Relaxed structures: P6/mmm MgB2(10-11) on Fm-3m Cu(110)

4 cells of MgB2(10-11) on 6 of Cu(110), with [1-210] along [1-1-1]; the film is strained by +0.8% and −0.4% in the plane and +0.1% along its normal. The learned potential PET-MAD placed the film on the substrate, for up to three pairs of terminations. DFT then relaxed up to 6 Å on each side of the interface, with the rest of the substrate held and the rest of the film rigid, and the same atoms of each slab alone.

The interface (48 B, 60 Cu and 24 Mg atoms), relaxed in r2SCAN+rVV10:
132
Lattice="5.0479 3.5694 0 -5.0479 7.1388 0 0 0 38.4" pbc="T T F"
Cu -1.258 1.783 7.348
Cu 1.266 1.783 7.348
Cu -3.782 5.352 7.348
Cu -1.258 5.352 7.348
Cu 1.266 5.352 7.348
Cu -1.258 8.921 7.348
Cu -2.52 3.568 8.484
Cu 0.004 3.568 8.484
Cu 2.528 3.568 8.484
Cu -5.044 7.137 8.484
Cu -2.52 7.137 8.484
Cu 0.004 7.137 8.484
Cu -1.257 1.785 9.781
Cu 1.267 1.785 9.781
Cu -3.781 5.354 9.781
Cu -1.257 5.354 9.781
Cu 1.267 5.354 9.781
Cu -1.257 8.924 9.781
Cu 0.001 0 11.016
Cu -2.523 3.569 11.016
Cu 0.001 3.569 11.016
Cu 2.525 3.569 11.016
Cu -2.523 7.139 11.016
Cu 0.001 7.139 11.016
Cu -1.262 1.785 12.254
Cu 1.262 1.785 12.254
Cu -3.786 5.354 12.254
Cu -1.262 5.354 12.254
Cu 1.262 5.354 12.254
Cu -1.262 8.924 12.254
Cu -0.002 0.009 13.518
Cu 0.01 3.564 13.491
Cu 2.537 3.571 13.538
Cu -2.519 7.138 13.513
Cu -0.008 7.137 13.507
Cu 2.518 7.129 13.502
Cu -1.265 5.318 14.739
Cu 1.27 5.342 14.75
Cu 1.242 8.917 14.734
Cu -1.252 1.816 14.776
Cu 1.287 1.781 14.751
Cu -1.258 8.93 14.803
Cu 0.001 0.058 16.026
Cu 0.064 3.551 15.972
Cu -2.517 7.068 16.013
Cu -0.049 7.061 15.993
Cu 2.485 7.15 15.995
Cu 2.584 3.634 16.074
Cu 1.427 1.792 17.21
Cu 1.107 8.85 17.181
Cu -1.234 5.146 17.257
Cu 1.321 5.436 17.294
Cu -1.255 8.9 17.35
Cu -1.279 2.007 17.392
Cu 0.078 0.28 18.424
Cu 0.35 3.55 18.411
Cu -2.634 6.756 18.416
Cu -0.198 7.012 18.449
Cu 2.742 3.647 18.604
Cu 2.344 7.359 18.675
B 1.478 2.831 20.126
B 4.093 4.489 20.141
B -2.167 5.528 20.105
B 0.398 7.294 20.298
Mg 1.653 5.314 20.381
Mg -2.088 8.069 20.443
Mg 0.514 9.692 20.474
Mg -0.856 3.539 20.568
B 0.538 1.502 20.688
B -0.653 6.042 20.749
B 3.017 3.317 20.75
B 1.908 7.812 20.79
B -0.029 5.142 22.236
B -3.861 7.803 22.207
B -1.319 9.585 22.198
B 2.492 6.909 22.255
Mg 1.347 3.141 22.609
Mg 3.87 4.916 22.593
Mg -2.421 5.832 22.599
Mg 0.088 7.609 22.637
B -1.006 3.826 22.923
B 1.519 5.613 22.918
B -2.309 8.28 22.895
B 0.232 10.061 22.898
B 2.128 4.726 24.339
B -1.665 7.415 24.337
B 0.864 9.197 24.332
B -0.395 2.946 24.353
Mg 1.01 0.944 24.694
Mg 3.535 2.73 24.695
Mg -0.245 5.41 24.707
Mg 2.28 7.197 24.705
B 1.167 3.408 25.06
B 3.691 5.193 25.06
B -2.619 6.085 25.06
B -0.095 7.87 25.06
B 1.785 2.535 26.471
B 4.309 4.32 26.471
B -2.001 5.212 26.471
B 0.523 6.997 26.471
Mg -0.588 3.212 26.8
Mg 1.936 4.997 26.8
Mg -1.85 7.674 26.8
Mg 0.674 9.459 26.8
B 0.833 1.203 27.164
B 3.357 2.988 27.164
B -0.429 5.665 27.164
B 2.095 7.45 27.164
B 0.182 4.8 28.597
B 2.706 6.585 28.597
B -3.604 7.478 28.597
B -1.08 9.262 28.597
Mg 1.59 2.809 28.836
Mg 4.114 4.593 28.836
Mg -2.196 5.486 28.836
Mg 0.328 7.27 28.836
B -0.809 3.526 29.28
B 1.715 5.311 29.28
B -2.071 7.987 29.28
B 0.453 9.772 29.28
B -0.19 2.654 30.859
B 2.334 4.439 30.859
B -1.452 7.116 30.859
B 1.072 8.9 30.859
Mg -0.054 5.134 31.061
Mg 2.47 6.919 31.061
Mg -3.84 7.811 31.061
Mg -1.316 9.596 31.061
B 1.329 3.185 31.191
B 3.853 4.969 31.191
B -2.457 5.862 31.191
B 0.067 7.646 31.191

The strained slab of P6/mmm MgB2(10-11) alone (48 B and 24 Mg atoms), relaxed in r2SCAN+rVV10:
72
Lattice="5.0479 3.5694 0 -5.0479 7.1388 0 0 0 24" pbc="T T F"
B 1.673 2.697 6.498
B 4.197 4.482 6.498
B -2.113 5.374 6.498
B 0.411 7.159 6.498
Mg -0.741 3.434 6.684
Mg 1.783 5.218 6.684
Mg -2.003 7.896 6.684
Mg 0.521 9.68 6.684
B 0.651 1.465 6.828
B 3.175 3.25 6.828
B -0.611 5.927 6.828
B 1.913 7.712 6.828
B -0.006 5.071 8.469
B 2.518 6.856 8.469
B -3.792 7.748 8.469
B -1.268 9.533 8.469
Mg 1.379 3.113 8.897
Mg 3.903 4.897 8.897
Mg -2.407 5.79 8.897
Mg 0.117 7.574 8.897
B -1 3.8 9.122
B 1.524 5.585 9.122
B -2.261 8.262 9.122
B 0.262 10.046 9.122
B -0.381 2.925 10.587
B 2.143 4.709 10.587
B -1.642 7.386 10.587
B 0.882 9.171 10.587
Mg 1.034 0.924 10.954
Mg 3.558 2.708 10.954
Mg -0.228 5.385 10.954
Mg 2.296 7.17 10.954
B 1.188 3.383 11.297
B 3.712 5.168 11.297
B -2.598 6.06 11.297
B -0.074 7.845 11.297
B 1.805 2.511 12.707
B 4.329 4.295 12.707
B -1.981 5.188 12.707
B 0.543 6.972 12.707
Mg -0.568 3.188 13.037
Mg 1.956 4.972 13.037
Mg -1.83 7.649 13.037
Mg 0.694 9.434 13.037
B 0.854 1.179 13.401
B 3.377 2.963 13.401
B -0.408 5.64 13.401
B 2.116 7.425 13.401
B 0.202 4.776 14.834
B 2.726 6.561 14.834
B -3.583 7.453 14.834
B -1.06 9.238 14.834
Mg 1.611 2.784 15.073
Mg 4.135 4.569 15.073
Mg -2.175 5.461 15.073
Mg 0.349 7.246 15.073
B -0.789 3.501 15.517
B 1.735 5.286 15.517
B -2.051 7.963 15.517
B 0.473 9.748 15.517
B -0.169 2.63 17.096
B 2.355 4.414 17.096
B -1.431 7.091 17.096
B 1.093 8.876 17.096
Mg -0.034 5.109 17.298
Mg 2.49 6.894 17.298
Mg -3.82 7.786 17.298
Mg -1.296 9.571 17.298
B 1.35 3.16 17.428
B 3.874 4.945 17.428
B -2.436 5.837 17.428
B 0.088 7.622 17.428
